Relaxed structures from a DFT study of AlEt3 adsorbed on fluorinated α-Al2O3(0001), with 15.3 bridging F per nm²

They can include metastable forms and reference structures, such as a clean host or a free molecule. Learned potentials proposed many of the starting structures, and made any amorphous part.

The free adsorbate (AlC6H15), relaxed in r2SCAN+rVV10:
22
AlC6H15
Al 0.006 0.004 0.013
C -2.385 -0.857 1.562
C -1.002 -1.306 1.073
H -2.89 -1.625 2.153
H -2.32 0.038 2.184
H -3.044 -0.609 0.727
H -1.092 -2.23 0.488
H -0.38 -1.601 1.93
C 0.095 2.722 -1.192
C -0.743 1.789 -0.309
H 0.247 2.302 -2.189
H -0.369 3.704 -1.324
H 1.089 2.89 -0.77
H -0.925 2.262 0.666
H -1.749 1.674 -0.733
C 2.267 -1.884 -0.417
C 1.768 -0.465 -0.713
H 2.34 -2.068 0.658
H 1.587 -2.64 -0.817
H 3.254 -2.08 -0.845
H 1.75 -0.292 -1.798
H 2.495 0.272 -0.346

A slab (Al43C6F42H15O42), relaxed in r2SCAN+rVV10 with the first 28 atoms held:
148
Lattice="12.5758 0 0 -6.2879 10.891 0 0 0 27" pbc="T T F"
F 10.91 0.639 5
F 1.387 1.123 5.001
F 3.873 1.349 5.001
F 6.419 2.195 5.001
F 9.472 2.679 5
F -0.618 2.905 5
F 1.928 3.751 5
F 4.981 4.235 5
F 7.466 4.461 5
F -2.563 5.307 5
F 0.489 5.791 5
F 2.975 6.017 5
F 5.521 6.863 5
F -4.002 7.347 5
F -1.516 7.573 5
F 1.03 8.419 5.001
F 4.082 8.903 5
F 6.568 9.129 5
F -3.462 9.975 5
F -0.409 10.459 5
F 2.077 10.684 5
Al 5.391 1.038 5.824
Al 0.899 2.593 5.824
Al 8.984 4.149 5.824
Al 4.492 5.705 5.824
Al 0.001 7.261 5.824
Al -4.49 8.817 5.824
Al 3.594 10.373 5.824
Al 2.696 0.518 6.154
Al 10.78 2.074 6.153
Al 6.289 3.631 6.153
Al 1.797 5.186 6.152
Al -2.694 6.742 6.152
Al 5.391 8.299 6.152
Al 0.899 9.854 6.153
O 4.28 0.076 7.066
O 6.778 0.556 7.066
O 9.605 0.924 7.066
O -0.212 1.632 7.066
O 2.287 2.113 7.067
O 5.114 2.481 7.065
O 7.873 3.188 7.065
O 10.372 3.668 7.066
O 0.623 4.036 7.067
O 3.381 4.743 7.066
O 5.88 5.223 7.066
O 8.707 5.592 7.065
O -1.11 6.3 7.066
O 1.389 6.779 7.066
O 4.215 7.147 7.065
O 6.975 7.855 7.065
O -3.102 8.335 7.066
O -0.276 8.703 7.066
O 2.483 9.412 7.065
O 4.982 9.891 7.066
O -4.768 10.259 7.066
Al 0.001 0 7.883
Al 8.086 1.556 7.882
Al 3.595 3.111 7.879
Al -0.897 4.668 7.881
Al 7.188 6.223 7.881
Al 2.696 7.78 7.879
Al -1.796 9.335 7.882
Al 5.391 1.036 8.425
Al 0.899 2.593 8.427
Al 8.985 4.149 8.426
Al 4.493 5.705 8.425
Al 0 7.262 8.425
Al -4.491 8.816 8.426
Al 3.594 10.373 8.426
O 8.361 0.114 9.241
O 11.188 0.482 9.243
O 1.112 0.96 9.241
O 3.87 1.668 9.239
O 6.697 2.038 9.241
O 9.197 2.517 9.242
O -0.621 3.225 9.243
O 2.207 3.597 9.246
O 4.702 4.073 9.244
O 7.464 4.78 9.239
O -2.285 5.15 9.243
O 0.213 5.629 9.24
O 2.974 6.333 9.242
O 5.8 6.707 9.239
O 8.3 7.184 9.242
O -1.519 7.892 9.242
O 1.308 8.262 9.24
O 3.807 8.739 9.24
O 6.565 9.448 9.242
O -3.183 9.816 9.241
O -0.684 10.296 9.242
Al 2.694 0.515 10.161
Al 10.78 2.074 10.165
Al 6.29 3.63 10.159
Al 1.794 5.188 10.155
Al -2.693 6.742 10.165
Al 5.391 8.298 10.162
Al 0.898 9.855 10.164
Al 0.001 -0.001 10.48
Al 8.086 1.556 10.478
Al 3.594 3.107 10.474
Al -0.899 4.667 10.478
Al 7.188 6.224 10.476
Al 2.694 7.783 10.474
Al -1.795 9.335 10.479
F 7.054 0.403 11.31
F 9.6 1.242 11.311
F -0.484 1.469 11.311
F 2.558 1.955 11.298
F 5.107 2.797 11.31
F 7.598 3.026 11.309
F -1.925 3.512 11.312
F 0.62 4.353 11.307
F 3.106 4.573 11.336
F 6.151 5.068 11.296
F 8.702 5.908 11.31
F -1.381 6.136 11.311
F 1.665 6.622 11.3
F 4.208 7.462 11.307
F 6.699 7.69 11.311
F -2.824 8.18 11.311
F -0.28 9.021 11.311
F 2.211 9.252 11.306
F 5.258 9.734 11.31
F -4.772 10.575 11.31
F -2.281 10.806 11.309
H 1.085 2.658 13.395
H 5.166 6.163 13.39
H 3.64 2.356 13.645
H 6.144 3.77 13.629
H 1.007 5.721 13.613
H 2.665 7.757 13.573
C 1.572 2.34 14.319
Al 3.258 4.795 14.321
H 7.204 5.017 14.275
C 5.069 5.556 14.299
H 1.102 8.101 14.304
H 1.506 1.248 14.36
C 3.018 2.846 14.404
C 6.222 4.548 14.392
C 1.697 5.983 14.424
C 2.002 7.486 14.399
H 0.967 2.729 15.141
H 5.146 6.29 15.113
H 1.136 5.735 15.336
H 2.514 7.8 15.311
H 3.469 2.517 15.352
H 6.224 4.036 15.357

A slab (Al43C6F42H15O42), relaxed in r2SCAN+rVV10 with the first 28 atoms held:
148
Lattice="12.5758 0 0 -6.2879 10.891 0 0 0 27" pbc="T T F"
F 10.91 0.639 5
F 1.387 1.123 5.001
F 3.873 1.349 5.001
F 6.419 2.195 5.001
F 9.472 2.679 5
F -0.618 2.905 5
F 1.928 3.751 5
F 4.981 4.235 5
F 7.466 4.461 5
F -2.563 5.307 5
F 0.489 5.791 5
F 2.975 6.017 5
F 5.521 6.863 5
F -4.002 7.347 5
F -1.516 7.573 5
F 1.03 8.419 5.001
F 4.082 8.903 5
F 6.568 9.129 5
F -3.462 9.975 5
F -0.409 10.459 5
F 2.077 10.684 5
Al 5.391 1.038 5.824
Al 0.899 2.593 5.824
Al 8.984 4.149 5.824
Al 4.492 5.705 5.824
Al 0.001 7.261 5.824
Al -4.49 8.817 5.824
Al 3.594 10.373 5.824
Al 2.696 0.518 6.153
Al 10.78 2.074 6.153
Al 6.289 3.631 6.153
Al 1.797 5.186 6.152
Al -2.694 6.742 6.152
Al 5.391 8.298 6.152
Al 0.899 9.854 6.153
O 4.28 0.076 7.066
O 6.778 0.556 7.066
O 9.604 0.924 7.066
O -0.212 1.632 7.066
O 2.287 2.113 7.066
O 5.114 2.481 7.066
O 7.873 3.188 7.066
O 10.371 3.668 7.065
O 0.623 4.036 7.066
O 3.381 4.744 7.065
O 5.88 5.223 7.066
O 8.706 5.592 7.066
O -1.11 6.3 7.065
O 1.389 6.78 7.066
O 4.215 7.147 7.066
O 6.975 7.855 7.065
O -3.103 8.335 7.066
O -0.276 8.703 7.066
O 2.483 9.412 7.066
O 4.981 9.891 7.065
O -4.768 10.259 7.066
Al 0 0 7.881
Al 8.085 1.556 7.883
Al 3.595 3.112 7.879
Al -0.898 4.668 7.88
Al 7.187 6.224 7.881
Al 2.695 7.781 7.881
Al -1.796 9.335 7.882
Al 5.391 1.036 8.426
Al 0.898 2.593 8.426
Al 8.984 4.149 8.426
Al 4.493 5.705 8.424
Al -0.001 7.262 8.425
Al -4.491 8.816 8.425
Al 3.593 10.373 8.426
O 8.361 0.113 9.242
O 11.188 0.482 9.241
O 1.112 0.96 9.24
O 3.869 1.667 9.24
O 6.697 2.038 9.24
O 9.197 2.517 9.242
O -0.622 3.224 9.24
O 2.208 3.596 9.244
O 4.703 4.075 9.244
O 7.463 4.78 9.242
O -2.286 5.15 9.242
O 0.213 5.63 9.239
O 2.972 6.332 9.243
O 5.8 6.706 9.24
O 8.299 7.184 9.242
O -1.52 7.892 9.242
O 1.307 8.26 9.243
O 3.806 8.74 9.239
O 6.565 9.447 9.241
O -3.184 9.816 9.242
O -0.685 10.296 9.243
Al 2.693 0.515 10.161
Al 10.779 2.074 10.164
Al 6.29 3.63 10.16
Al 1.794 5.187 10.152
Al -2.694 6.742 10.165
Al 5.391 8.298 10.16
Al 0.899 9.855 10.164
Al 8.085 1.556 10.479
Al 3.595 3.105 10.474
Al -0.9 4.666 10.476
Al 7.187 6.224 10.477
Al 2.695 7.781 10.477
Al -1.796 9.335 10.479
Al 6.287 10.889 10.477
F 7.054 0.402 11.31
F 9.6 1.241 11.311
F -0.485 1.468 11.309
F 2.558 1.956 11.304
F 5.111 2.791 11.3
F 7.6 3.027 11.309
F -1.926 3.511 11.311
F 0.622 4.347 11.293
F 3.105 4.568 11.337
F 6.153 5.069 11.309
F 8.701 5.909 11.311
F -1.381 6.135 11.311
F 1.67 6.616 11.309
F 4.213 7.462 11.298
F 6.7 7.691 11.311
F -2.824 8.18 11.312
F -0.281 9.021 11.311
F 2.21 9.249 11.309
F 5.258 9.734 11.309
F -4.773 10.576 11.309
F -2.283 10.806 11.31
H 0.711 2.754 13.336
H 4.706 6.316 13.434
H 3.796 2.293 13.559
H 5.995 3.679 13.646
H 2.439 7.61 13.581
H 0.702 5.322 13.684
H 3.82 8.512 14.198
C 0.436 3.243 14.273
H -0.657 3.299 14.297
Al 3.067 4.629 14.321
C 4.056 6.325 14.318
C 3.218 7.609 14.347
C 4.074 2.942 14.399
C 1.105 4.616 14.42
H 6.117 2.123 14.458
C 5.601 3.088 14.475
H 0.739 2.567 15.077
H 4.761 6.321 15.16
H 3.712 2.388 15.277
H 2.7 7.724 15.303
H 5.904 3.598 15.392
H 0.826 5.058 15.388
